Relaxed structures from a DFT study of CHCCHCHC adsorbed on Si-terminated NbSi2(10-12)

They can include metastable forms and reference structures, such as a clean host or a free molecule. Learned potentials proposed many of the starting structures, and made any amorphous part.

A slab (C5H3Nb27Si60), relaxed in rev-vdW-DF2 with the first 45 atoms held:
95
Lattice="14.3393 0 0 -4.658 10.7008 0 0 0 25" pbc="T T F"
Si 10.837 1.617 6
Si 6.56 2.243 6.037
Si -0.275 5.184 6
Si 9.787 5.81 6.037
Si 2.952 8.751 6
Si -1.325 9.377 6.037
Si 13.782 0.504 6.487
Si 2.67 4.071 6.487
Si 5.897 7.638 6.487
Nb 8.364 0.541 6.881
Si 4.105 1.081 6.863
Nb 11.592 4.108 6.881
Si 7.332 4.648 6.863
Nb 0.479 7.674 6.881
Si 10.559 8.215 6.863
Nb 0.284 2.986 7.313
Nb 3.511 6.553 7.313
Nb 6.738 10.12 7.313
Nb 1.702 0.082 7.744
Nb 4.929 3.648 7.744
Nb 8.156 7.215 7.744
Si 9.119 3.031 7.763
Si -1.993 6.598 7.763
Si 1.234 10.165 7.763
Si 12.238 1.901 8.138
Si 1.126 5.468 8.138
Si 4.353 9.035 8.138
Si 6.803 2.023 8.588
Si 2.526 2.649 8.626
Si 10.03 5.59 8.588
Si 5.753 6.216 8.626
Si -1.082 9.157 8.588
Si 8.981 9.783 8.626
Si 9.748 0.911 9.076
Si -1.364 4.478 9.076
Si 1.863 8.045 9.076
Nb 4.331 0.947 9.47
Si 0.071 1.487 9.451
Nb 7.558 4.514 9.47
Si 3.298 5.054 9.451
Nb 10.785 8.081 9.47
Si 6.525 8.621 9.451
Nb 10.589 3.393 9.901
Nb -0.523 6.96 9.901
Nb 2.704 10.526 9.901
Nb 11.998 0.481 10.295
Si 5.091 3.452 10.328
Nb 0.904 4.051 10.334
Si 8.314 6.996 10.326
Nb 4.124 7.632 10.311
Si -2.806 10.556 10.313
Si 8.221 2.297 10.708
Si 11.443 5.867 10.707
Si 0.347 9.417 10.68
Si 2.784 2.442 11.239
Si 12.826 3.046 11.155
Si 1.707 6.604 11.239
Si 4.949 10.191 11.153
Si 5.938 5.982 11.252
Si 9.184 9.566 11.282
Si 5.703 1.273 11.71
Si 8.927 4.901 11.708
Si -2.195 8.449 11.71
Nb 0.298 1.33 12.029
Nb 3.521 4.949 12.061
Nb 6.743 8.507 12.053
Si 2.542 9.101 12.129
Si 10.439 1.914 12.185
Si -0.652 5.488 12.268
Nb 3.327 0.179 12.4
Nb 6.603 3.754 12.42
Nb 9.803 7.321 12.436
Nb 11.185 4.45 12.85
Nb 0.092 8.056 12.838
Si 12.223 0.273 12.924
Nb 7.944 0.906 12.876
Si 4.338 7.555 12.932
Si 0.848 3.694 12.967
Si 4.31 2.684 13.232
Si 7.381 6.181 13.217
Si -3.721 9.659 13.362
Si 12.852 2.629 13.586
Si 8.929 3.304 13.603
Si -2.175 6.85 13.63
Si 5.065 9.934 13.571
Si 1.033 10.404 13.631
Si 2.147 6.708 13.733
C 1.535 0.671 13.751
C 2.321 3.822 14.121
C 2.8 5.109 14.429
C 2.538 1.191 14.574
C 3.018 2.622 14.693
H 3.622 5.195 15.158
H 2.959 0.561 15.367
H 3.432 2.824 15.691

A slab (C5H3Nb27Si60), relaxed in rev-vdW-DF2 with the first 45 atoms held:
95
Lattice="14.3393 0 0 -4.658 10.7008 0 0 0 25" pbc="T T F"
Si 10.837 1.617 6
Si 6.56 2.243 6.037
Si -0.275 5.184 6
Si 9.787 5.81 6.037
Si 2.952 8.751 6
Si -1.325 9.377 6.037
Si 13.782 0.504 6.487
Si 2.67 4.071 6.487
Si 5.897 7.638 6.487
Nb 8.364 0.541 6.881
Si 4.105 1.081 6.863
Nb 11.592 4.108 6.881
Si 7.332 4.648 6.863
Nb 0.479 7.674 6.881
Si 10.559 8.215 6.863
Nb 0.284 2.986 7.313
Nb 3.511 6.553 7.313
Nb 6.738 10.12 7.313
Nb 1.702 0.082 7.744
Nb 4.929 3.648 7.744
Nb 8.156 7.215 7.744
Si 9.119 3.031 7.763
Si -1.993 6.598 7.763
Si 1.234 10.165 7.763
Si 12.238 1.901 8.138
Si 1.126 5.468 8.138
Si 4.353 9.035 8.138
Si 6.803 2.023 8.588
Si 2.526 2.649 8.626
Si 10.03 5.59 8.588
Si 5.753 6.216 8.626
Si -1.082 9.157 8.588
Si 8.981 9.783 8.626
Si 9.748 0.911 9.076
Si -1.364 4.478 9.076
Si 1.863 8.045 9.076
Nb 4.331 0.947 9.47
Si 0.071 1.487 9.451
Nb 7.558 4.514 9.47
Si 3.298 5.054 9.451
Nb 10.785 8.081 9.47
Si 6.525 8.621 9.451
Nb 10.589 3.393 9.901
Nb -0.523 6.96 9.901
Nb 2.704 10.526 9.901
Nb 12.003 0.49 10.308
Si 5.101 3.444 10.301
Nb 0.899 4.065 10.309
Si 8.315 6.99 10.322
Nb 4.123 7.625 10.302
Si -2.809 10.544 10.318
Si 8.232 2.293 10.71
Si 11.454 5.866 10.71
Si 0.313 9.44 10.731
Si 2.716 2.411 11.236
Si 12.824 3.063 11.172
Si 1.711 6.608 11.241
Si 4.955 10.198 11.175
Si 5.933 6 11.254
Si 9.167 9.552 11.253
Si 8.95 4.899 11.701
Si -2.17 8.484 11.732
Si 5.682 1.275 11.753
Nb 0.289 1.358 12.016
Nb 3.514 4.92 12.039
Nb 6.752 8.508 12.053
Si 2.574 9.047 12.139
Si 10.455 1.895 12.21
Si -0.681 5.487 12.197
Nb 6.622 3.77 12.368
Nb 9.827 7.335 12.401
Nb 3.304 0.239 12.489
Si 12.271 0.247 12.947
Nb 7.96 0.895 12.866
Si 0.937 3.761 12.914
Nb 11.193 4.458 12.868
Si 4.301 7.415 12.937
Nb 0.107 8.025 12.862
Si 4.322 2.77 13.114
Si 7.422 6.194 13.192
Si -3.736 9.755 13.24
Si 12.842 2.616 13.583
Si 8.925 3.29 13.596
Si -2.166 6.873 13.634
Si 4.933 9.777 13.583
Si 1.979 6.383 13.74
Si 0.99 10.428 13.739
C 2.28 4.516 14.008
C 3.71 1.801 14.571
C 4.212 0.5 14.729
C 2.388 3.799 15.284
C 2.901 2.545 15.51
H -0.773 10.602 15.591
H 1.92 4.288 16.147
H 2.773 2.117 16.512

A slab (C5H3Nb27Si60), relaxed in rev-vdW-DF2 with the first 45 atoms held:
95
Lattice="14.3393 0 0 -4.658 10.7008 0 0 0 25" pbc="T T F"
Si 10.837 1.617 6
Si 6.56 2.243 6.037
Si -0.275 5.184 6
Si 9.787 5.81 6.037
Si 2.952 8.751 6
Si -1.325 9.377 6.037
Si 13.782 0.504 6.487
Si 2.67 4.071 6.487
Si 5.897 7.638 6.487
Nb 8.364 0.541 6.881
Si 4.105 1.081 6.863
Nb 11.592 4.108 6.881
Si 7.332 4.648 6.863
Nb 0.479 7.674 6.881
Si 10.559 8.215 6.863
Nb 0.284 2.986 7.313
Nb 3.511 6.553 7.313
Nb 6.738 10.12 7.313
Nb 1.702 0.082 7.744
Nb 4.929 3.648 7.744
Nb 8.156 7.215 7.744
Si 9.119 3.031 7.763
Si -1.993 6.598 7.763
Si 1.234 10.165 7.763
Si 12.238 1.901 8.138
Si 1.126 5.468 8.138
Si 4.353 9.035 8.138
Si 6.803 2.023 8.588
Si 2.526 2.649 8.626
Si 10.03 5.59 8.588
Si 5.753 6.216 8.626
Si -1.082 9.157 8.588
Si 8.981 9.783 8.626
Si 9.748 0.911 9.076
Si -1.364 4.478 9.076
Si 1.863 8.045 9.076
Nb 4.331 0.947 9.47
Si 0.071 1.487 9.451
Nb 7.558 4.514 9.47
Si 3.298 5.054 9.451
Nb 10.785 8.081 9.47
Si 6.525 8.621 9.451
Nb 10.589 3.393 9.901
Nb -0.523 6.96 9.901
Nb 2.704 10.526 9.901
Nb 12.016 0.498 10.293
Si 5.076 3.42 10.321
Nb 0.884 4.064 10.304
Si 8.319 6.996 10.316
Nb 4.12 7.624 10.32
Si -2.793 10.558 10.317
Si 8.221 2.297 10.717
Si 11.443 5.862 10.71
Si 0.337 9.43 10.707
Si 4.955 10.188 11.149
Si 12.838 3.049 11.153
Si 5.968 5.984 11.227
Si 1.717 6.618 11.211
Si 9.192 9.568 11.242
Si 2.706 2.437 11.253
Si 5.698 1.331 11.714
Si -2.184 8.46 11.714
Si 8.882 4.895 11.775
Nb 0.306 1.379 12.047
Nb 3.531 4.951 12.036
Nb 6.775 8.538 12.027
Si 10.49 1.901 12.194
Si -0.71 5.459 12.16
Si 2.524 9.049 12.174
Nb 3.359 0.2 12.395
Nb 6.563 3.756 12.445
Nb 9.815 7.332 12.407
Si 12.298 0.348 12.913
Nb 7.971 0.883 12.852
Nb 11.187 4.465 12.857
Si 4.504 7.628 12.921
Nb 0.071 8.024 12.867
Si 1.138 3.954 12.952
Si 4.145 2.615 13.22
Si 7.39 6.324 13.236
Si -3.701 9.767 13.214
Si 13.028 2.846 13.576
Si -2.19 6.848 13.609
Si 5.302 10.153 13.58
Si 1.044 10.433 13.626
Si 8.892 3.3 13.671
Si 1.847 6.309 13.699
C 3.74 6.296 13.941
C 6.712 5.107 14.519
C 7.501 3.959 14.736
C 4.345 5.856 15.197
C 5.599 5.377 15.434
H 7.21 3.299 15.568
H 3.687 5.864 16.076
H 5.791 5.048 16.463

A slab (C5H3Nb27Si60), relaxed in rev-vdW-DF2 with the first 45 atoms held:
95
Lattice="14.3393 0 0 -4.658 10.7008 0 0 0 25" pbc="T T F"
Si 10.837 1.617 6
Si 6.56 2.243 6.037
Si -0.275 5.184 6
Si 9.787 5.81 6.037
Si 2.952 8.751 6
Si -1.325 9.377 6.037
Si 13.782 0.504 6.487
Si 2.67 4.071 6.487
Si 5.897 7.638 6.487
Nb 8.364 0.541 6.881
Si 4.105 1.081 6.863
Nb 11.592 4.108 6.881
Si 7.332 4.648 6.863
Nb 0.479 7.674 6.881
Si 10.559 8.215 6.863
Nb 0.284 2.986 7.313
Nb 3.511 6.553 7.313
Nb 6.738 10.12 7.313
Nb 1.702 0.082 7.744
Nb 4.929 3.648 7.744
Nb 8.156 7.215 7.744
Si 9.119 3.031 7.763
Si -1.993 6.598 7.763
Si 1.234 10.165 7.763
Si 12.238 1.901 8.138
Si 1.126 5.468 8.138
Si 4.353 9.035 8.138
Si 6.803 2.023 8.588
Si 2.526 2.649 8.626
Si 10.03 5.59 8.588
Si 5.753 6.216 8.626
Si -1.082 9.157 8.588
Si 8.981 9.783 8.626
Si 9.748 0.911 9.076
Si -1.364 4.478 9.076
Si 1.863 8.045 9.076
Nb 4.331 0.947 9.47
Si 0.071 1.487 9.451
Nb 7.558 4.514 9.47
Si 3.298 5.054 9.451
Nb 10.785 8.081 9.47
Si 6.525 8.621 9.451
Nb 10.589 3.393 9.901
Nb -0.523 6.96 9.901
Nb 2.704 10.526 9.901
Si 5.093 3.415 10.338
Nb 0.889 4.058 10.316
Si 8.312 6.974 10.326
Nb 4.12 7.623 10.314
Si -2.797 10.562 10.327
Nb 12.013 0.49 10.352
Si 8.188 2.292 10.704
Si 11.435 5.902 10.707
Si 0.327 9.438 10.713
Si 9.24 9.533 11.136
Si 12.848 3.109 11.215
Si 5.955 5.966 11.221
Si 1.727 6.626 11.172
Si 4.975 10.213 11.213
Si 2.721 2.429 11.262
Si 5.691 1.323 11.715
Si 8.922 4.872 11.693
Si -2.188 8.445 11.71
Nb 3.54 4.937 12.038
Nb 6.763 8.477 12.027
Nb 0.289 1.383 12.058
Si 10.365 1.885 12.094
Si -0.692 5.463 12.173
Si 2.57 9.014 12.195
Nb 3.331 0.199 12.422
Nb 6.6 3.759 12.455
Nb 9.804 7.331 12.494
Nb 7.941 0.844 12.854
Nb 11.157 4.479 12.852
Nb 0.093 8.017 12.866
Si 1.146 3.79 12.963
Si 4.418 7.288 12.96
Si 7.996 10.513 13.07
Si 4.192 2.642 13.225
Si 7.332 6.194 13.226
Si -3.754 9.807 13.236
Si 12.374 2.152 13.453
Si 1.723 6.161 13.562
Si 4.792 9.597 13.585
Si 1.011 10.415 13.586
Si 8.941 3.106 13.693
Si -2.065 6.946 13.731
C 10.656 6.204 14.184
C 11.683 3.18 14.848
C 10.341 3.634 14.895
C 10.128 5.949 15.519
H 12.356 3.578 15.621
C 9.949 4.66 15.891
H 9.891 6.783 16.191
H 9.549 4.365 16.865

A slab (C5H3Nb27Si60), relaxed in rev-vdW-DF2 with the first 45 atoms held:
95
Lattice="14.3393 0 0 -4.658 10.7008 0 0 0 25" pbc="T T F"
Si 10.837 1.617 6
Si 6.56 2.243 6.037
Si -0.275 5.184 6
Si 9.787 5.81 6.037
Si 2.952 8.751 6
Si -1.325 9.377 6.037
Si 13.782 0.504 6.487
Si 2.67 4.071 6.487
Si 5.897 7.638 6.487
Nb 8.364 0.541 6.881
Si 4.105 1.081 6.863
Nb 11.592 4.108 6.881
Si 7.332 4.648 6.863
Nb 0.479 7.674 6.881
Si 10.559 8.215 6.863
Nb 0.284 2.986 7.313
Nb 3.511 6.553 7.313
Nb 6.738 10.12 7.313
Nb 1.702 0.082 7.744
Nb 4.929 3.648 7.744
Nb 8.156 7.215 7.744
Si 9.119 3.031 7.763
Si -1.993 6.598 7.763
Si 1.234 10.165 7.763
Si 12.238 1.901 8.138
Si 1.126 5.468 8.138
Si 4.353 9.035 8.138
Si 6.803 2.023 8.588
Si 2.526 2.649 8.626
Si 10.03 5.59 8.588
Si 5.753 6.216 8.626
Si -1.082 9.157 8.588
Si 8.981 9.783 8.626
Si 9.748 0.911 9.076
Si -1.364 4.478 9.076
Si 1.863 8.045 9.076
Nb 4.331 0.947 9.47
Si 0.071 1.487 9.451
Nb 7.558 4.514 9.47
Si 3.298 5.054 9.451
Nb 10.785 8.081 9.47
Si 6.525 8.621 9.451
Nb 10.589 3.393 9.901
Nb -0.523 6.96 9.901
Nb 2.704 10.526 9.901
Nb 12.019 0.486 10.317
Si 5.078 3.42 10.312
Nb 0.89 4.059 10.298
Si 8.324 7.003 10.33
Nb 4.109 7.635 10.32
Si -2.805 10.569 10.309
Si 8.231 2.289 10.697
Si 11.428 5.866 10.727
Si 0.347 9.425 10.697
Si 12.842 3.041 11.149
Si 5.931 5.97 11.136
Si 2.72 2.438 11.241
Si 1.73 6.639 11.185
Si 4.957 10.205 11.192
Si 9.211 9.552 11.342
Si -2.143 8.439 11.635
Si 5.731 1.337 11.7
Si 8.93 4.845 11.677
Nb 0.312 1.374 12.048
Nb 3.534 4.947 12.047
Nb 6.768 8.514 12.027
Si 10.455 1.913 12.216
Si -0.645 5.47 12.188
Si 2.576 9.017 12.207
Nb 3.399 0.211 12.345
Nb 6.556 3.777 12.395
Nb 9.646 7.228 12.618
Nb 7.976 0.858 12.838
Si 1.156 3.812 12.913
Nb 11.218 4.53 12.935
Nb 0.082 8.019 12.861
Si 12.228 0.26 12.957
Si 4.464 7.298 12.979
Si 4.196 2.632 13.191
Si 7.121 6.207 13.196
Si -3.437 9.928 13.264
Si 12.928 2.706 13.561
Si 8.799 3.221 13.607
Si 1.696 6.188 13.584
Si 4.816 9.624 13.587
Si 1.047 10.417 13.584
Si -2.242 7.052 13.76
C -3.554 8.383 14.28
C 9.992 5.612 14.53
C 9.839 4.224 14.755
C 9.581 8.034 14.912
C 9.292 6.657 15.124
H 8.862 8.782 15.259
H 10.161 3.805 15.716
H 8.422 6.396 15.74
